Relaxed crystal structures

HfO2 (P42/mnm), relaxed in HSEsol:
{"group": "P4_2/mnm", "cell": {"a": 4.805, "c": 3.206}, "sites": [["Hf", "2a", 0, 0, 0], ["O", "4f", 0.3054, 0.3054, 0]]}

MgHfO2F2 (Cmmm), relaxed in r2SCAN:
{"group": "Cmmm", "cell": {"a": 6.899, "b": 6.601, "c": 3.151}, "sites": [["Hf", "2a", 0, 0, 0], ["Mg", "2c", 0.5, 0, 0.5], ["F", "4g", 0.3059, 0, 0], ["O", "4j", 0, 0.1993, 0.5]]}

HfSnO4 (Pmn21), relaxed in r2SCAN:
{"group": "Pmn2_1", "cell": {"a": 3.208, "b": 9.604, "c": 4.804}, "sites": [["Hf", "2a", 0, 0.8733, 0], ["Sn", "2a", 0, 0.377, -0.002], ["O", "2a", 0, 0.0296, 0.3047], ["O", "2a", 0, 0.7204, 0.6917], ["O", "2a", 0, 0.5256, 0.3064], ["O", "2a", 0, 0.2247, 0.6971]]}
